Relaxed structures: P-4m2 AlInP2(100) [zincblende (110)] on Fm-3m Na2Se(110)

3 cells of AlInP2(100) on 2 of Na2Se(110), with [011] along [001]; the film is strained by −2.8% and −3.3% in the plane and +2.4% along its normal. The learned potential PET-MAD placed the film on the substrate, for up to three pairs of terminations. DFT then relaxed up to 6 Å on each side of the interface, with the rest of the substrate held and the rest of the film rigid, and the same atoms of each slab alone.

The interface (15 Al, 15 In, 32 Na, 30 P and 16 Se atoms), relaxed in r2SCAN+rVV10:
108
Lattice="0 6.7356 0 -9.5255 0 0 0 0 50.4" pbc="T T F"
Na -9.521 1.824 6.513
Na -4.758 1.824 6.513
Se -7.139 3.365 6.52
Se -2.377 3.365 6.52
Na -9.521 4.904 6.52
Na -4.758 4.904 6.52
Se -4.764 0.001 8.76
Se -0.001 0.001 8.76
Na -7.144 1.697 8.849
Na -2.382 1.697 8.849
Na -7.146 5.037 8.845
Na -2.384 5.037 8.845
Na -4.763 1.684 11.21
Na 0 1.684 11.21
Se -7.144 3.368 11.21
Se -2.381 3.368 11.21
Na -4.763 5.052 11.21
Na 0 5.052 11.21
Se -4.763 0 13.592
Se 0 0 13.592
Na -7.144 1.684 13.592
Na -2.381 1.684 13.592
Na -7.144 5.052 13.592
Na -2.381 5.052 13.592
Na -4.763 1.684 15.973
Na 0 1.684 15.973
Se -7.144 3.368 15.973
Se -2.381 3.368 15.973
Na -4.763 5.052 15.973
Na 0 5.052 15.973
Se -4.763 0 18.354
Se 0 0 18.354
Na -7.144 1.684 18.354
Na -2.381 1.684 18.354
Na -7.144 5.052 18.354
Na -2.381 5.052 18.354
Na -9.446 1.925 20.542
Se -7.091 3.41 20.607
Na -4.687 4.934 20.716
Na -4.874 1.611 20.8
Se -2.381 3.319 20.813
Na -0.123 5.182 20.8
Na -7.263 5.349 22.554
Se -9.075 0.605 22.874
Na -2.449 1.256 22.929
Se -4.826 6.254 23.271
Na -6.861 2.216 23.462
Na -2.495 4.667 23.589
P -4.523 2.778 25.02
P -7.844 4.619 25.11
Al -8.91 6.715 25.248
Al -5.49 4.948 25.3
P -1.705 0.106 25.358
Al -2.532 2.147 25.989
P -7.98 1.179 27.179
In -5.481 1.541 27.159
In -8.559 3.61 27.272
P -4.888 5.844 27.402
P -1.538 3.508 27.537
In -2.422 5.834 27.513
Al -8.621 0.289 29.347
P -4.695 2.601 29.349
P -1.445 0.344 29.445
P -7.861 4.809 29.385
Al -5.535 4.794 29.42
Al -2.353 2.492 29.487
P -7.986 1.263 31.459
In -5.499 1.411 31.46
P -1.635 3.508 31.459
In -8.674 3.656 31.46
P -4.81 5.753 31.459
In -2.324 5.901 31.46
Al -8.671 0.281 33.507
P -1.479 0.345 33.507
Al -2.321 2.526 33.507
P -4.655 2.59 33.507
P -7.83 4.836 33.507
Al -5.496 4.771 33.507
P -7.986 1.263 35.555
In -5.499 1.411 35.556
P -1.635 3.508 35.555
In -8.674 3.656 35.556
P -4.81 5.753 35.555
In -2.324 5.901 35.556
Al -8.671 0.281 37.603
P -1.479 0.345 37.603
Al -2.321 2.526 37.603
P -4.655 2.59 37.603
P -7.83 4.836 37.603
Al -5.496 4.771 37.603
In -5.506 1.39 39.616
In -8.681 3.635 39.616
In -2.331 5.88 39.616
P -7.998 1.234 39.667
P -1.648 3.479 39.667
P -4.823 5.724 39.667
P -1.489 0.328 41.681
P -4.664 2.573 41.681
P -7.839 4.818 41.681
Al -8.678 0.265 41.759
Al -2.328 2.51 41.759
Al -5.503 4.755 41.759
In -5.737 1.065 43.323
In -8.912 3.31 43.323
In -2.562 5.556 43.323
P -8.114 1.071 43.917
P -1.764 3.316 43.917
P -4.939 5.561 43.917

The strained slab of P-4m2 AlInP2(100) [zincblende (110)] alone (15 Al, 15 In and 30 P atoms), relaxed in r2SCAN+rVV10:
60
Lattice="0 6.7356 0 -9.5255 0 0 0 0 32" pbc="T T F"
P -1.56 0.243 6.558
P -4.735 2.485 6.558
P -7.911 4.732 6.56
Al -2.547 2.215 7.268
Al -5.722 4.458 7.267
Al -8.896 6.705 7.269
In -5.484 1.428 8.763
In -8.659 3.673 8.764
In -2.307 5.919 8.762
P -7.974 1.277 8.957
P -1.622 3.522 8.957
P -4.796 5.767 8.955
P -1.503 0.323 10.905
P -4.679 2.569 10.905
P -7.854 4.814 10.905
Al -8.689 0.265 10.971
Al -2.34 2.509 10.971
Al -5.514 4.755 10.97
P -7.989 1.261 12.984
In -5.502 1.409 12.985
P -1.639 3.506 12.984
In -8.678 3.654 12.985
P -4.814 5.752 12.984
In -2.327 5.899 12.985
Al -8.675 0.279 15.033
P -1.483 0.344 15.033
Al -2.325 2.524 15.033
P -4.658 2.589 15.033
P -7.833 4.834 15.033
Al -5.5 4.77 15.033
P -7.989 1.261 17.081
In -5.502 1.409 17.081
P -1.639 3.506 17.081
In -8.678 3.654 17.081
P -4.814 5.752 17.081
In -2.327 5.899 17.081
Al -8.675 0.279 19.129
P -1.483 0.344 19.129
Al -2.325 2.524 19.129
P -4.658 2.589 19.129
P -7.833 4.834 19.129
Al -5.5 4.77 19.129
In -5.51 1.388 21.142
In -8.685 3.634 21.142
In -2.335 5.879 21.142
P -8.002 1.232 21.193
P -1.651 3.477 21.193
P -4.827 5.722 21.193
P -1.493 0.326 23.207
P -4.668 2.571 23.207
P -7.843 4.816 23.207
Al -8.682 0.263 23.284
Al -2.331 2.508 23.284
Al -5.506 4.754 23.284
In -5.741 1.063 24.848
In -8.916 3.309 24.848
In -2.566 5.554 24.848
P -8.118 1.069 25.442
P -1.767 3.314 25.442
P -4.942 5.559 25.442

The interface (15 Al, 15 In, 32 Na, 30 P and 16 Se atoms), relaxed in r2SCAN+rVV10:
108
Lattice="0 6.7356 0 -9.5255 0 0 0 0 51.2" pbc="T T F"
Na -9.521 1.824 6.73
Na -4.758 1.824 6.73
Se -7.139 3.365 6.737
Se -2.377 3.365 6.737
Na -9.521 4.904 6.737
Na -4.758 4.904 6.737
Se -4.764 0.001 8.976
Se -0.001 0.001 8.976
Na -7.144 1.697 9.065
Na -2.382 1.697 9.065
Na -7.146 5.037 9.061
Na -2.384 5.037 9.061
Na -4.763 1.684 11.427
Na 0 1.684 11.427
Se -7.144 3.368 11.427
Se -2.381 3.368 11.427
Na -4.763 5.052 11.427
Na 0 5.052 11.427
Se -4.763 0 13.808
Se 0 0 13.808
Na -7.144 1.684 13.808
Na -2.381 1.684 13.808
Na -7.144 5.052 13.808
Na -2.381 5.052 13.808
Na -4.763 1.684 16.189
Na 0 1.684 16.189
Se -7.144 3.368 16.189
Se -2.381 3.368 16.189
Na -4.763 5.052 16.189
Na 0 5.052 16.189
Se -4.763 0 18.571
Se 0 0 18.571
Na -7.144 1.684 18.571
Na -2.381 1.684 18.571
Na -7.144 5.052 18.571
Na -2.381 5.052 18.571
Na -9.484 1.875 20.801
Se -7.114 3.374 20.886
Na -4.738 4.942 20.935
Na -0.051 5.124 20.927
Na -4.837 1.604 20.989
Se -2.391 3.355 21.046
Na -7.343 5.181 23.017
Se -9.319 0.383 23.053
Na -2.525 1.447 23.307
Se -4.859 6.373 23.375
Na -6.89 1.925 23.618
Na -2.23 5.072 23.6
P -4.884 2.713 25.616
P -8.017 4.589 25.663
In -5.526 5.141 25.747
In -8.98 0.136 25.766
P -1.912 0.153 25.863
In -2.582 2.446 26.388
P -7.932 1.587 27.642
Al -5.586 1.745 27.716
Al -8.636 3.816 27.775
P -4.774 6.278 27.85
P -1.467 3.972 27.927
Al -2.454 6.107 27.962
In -8.687 0.511 29.814
P -4.917 2.626 29.846
P -1.664 0.371 29.932
In -2.422 2.738 29.927
P -8.073 4.817 29.863
In -5.599 5.03 29.868
Al -5.574 1.628 31.925
P -7.908 1.693 31.925
Al -8.749 3.873 31.925
P -1.558 3.938 31.925
Al -2.399 6.119 31.925
P -4.733 6.183 31.925
P -1.713 0.365 33.972
In -8.752 0.513 33.973
P -4.889 2.61 33.972
In -2.402 2.758 33.973
P -8.064 4.855 33.972
In -5.577 5.003 33.973
Al -5.574 1.628 36.021
P -7.908 1.693 36.021
Al -8.749 3.873 36.021
P -1.558 3.938 36.021
Al -2.399 6.119 36.021
P -4.733 6.183 36.021
P -1.713 0.365 38.069
In -8.752 0.513 38.069
P -4.889 2.61 38.069
In -2.402 2.758 38.069
P -8.064 4.855 38.069
In -5.577 5.003 38.069
Al -5.59 1.612 40.082
P -7.929 1.671 40.15
Al -8.765 3.858 40.082
P -1.579 3.917 40.15
Al -2.414 6.103 40.082
P -4.754 6.162 40.15
P -1.697 0.38 42.097
P -4.872 2.625 42.097
P -8.048 4.871 42.097
In -8.733 0.532 42.292
In -2.383 2.777 42.292
In -5.558 5.023 42.292
Al -5.795 1.32 43.788
Al -8.97 3.565 43.788
Al -2.62 5.81 43.788
P -7.983 1.594 44.497
P -1.632 3.839 44.497
P -4.808 6.084 44.497

The strained slab of P-4m2 AlInP2(100) [zincblende (110)] alone (15 Al, 15 In and 30 P atoms), relaxed in r2SCAN+rVV10:
60
Lattice="0 6.7356 0 -9.5255 0 0 0 0 32" pbc="T T F"
P -1.841 0.186 6.55
P -8.192 4.676 6.55
P -5.016 2.431 6.55
In -8.981 0.192 7.12
In -2.63 2.437 7.12
In -5.806 4.683 7.12
Al -5.575 1.637 8.709
Al -8.751 3.882 8.708
Al -2.4 6.128 8.709
P -7.918 1.692 8.783
P -1.568 3.937 8.783
P -4.743 6.182 8.783
P -1.729 0.344 10.806
In -8.761 0.501 10.845
P -4.904 2.589 10.806
In -2.411 2.746 10.845
P -8.079 4.834 10.806
In -5.586 4.992 10.845
Al -5.577 1.635 12.871
P -7.91 1.699 12.87
Al -8.752 3.88 12.871
P -1.56 3.944 12.87
Al -2.401 6.125 12.871
P -4.735 6.19 12.87
P -1.716 0.372 14.918
In -8.755 0.52 14.919
P -4.891 2.617 14.918
In -2.404 2.765 14.919
P -8.066 4.862 14.918
In -5.579 5.01 14.919
Al -5.577 1.635 16.967
P -7.91 1.699 16.966
Al -8.752 3.88 16.967
P -1.56 3.944 16.966
Al -2.401 6.125 16.967
P -4.735 6.19 16.966
P -1.716 0.372 19.014
In -8.755 0.52 19.015
P -4.891 2.617 19.014
In -2.404 2.765 19.015
P -8.066 4.862 19.014
In -5.579 5.01 19.015
Al -5.592 1.619 21.028
Al -8.767 3.864 21.028
Al -2.417 6.109 21.028
P -7.932 1.678 21.095
P -1.581 3.923 21.095
P -4.757 6.169 21.095
P -1.7 0.387 23.043
P -4.875 2.632 23.043
P -8.05 4.877 23.043
In -8.736 0.539 23.238
In -2.385 2.784 23.238
In -5.56 5.029 23.238
Al -5.798 1.327 24.734
Al -8.973 3.572 24.734
Al -2.623 5.817 24.734
P -7.985 1.601 25.442
P -1.635 3.846 25.442
P -4.81 6.091 25.442
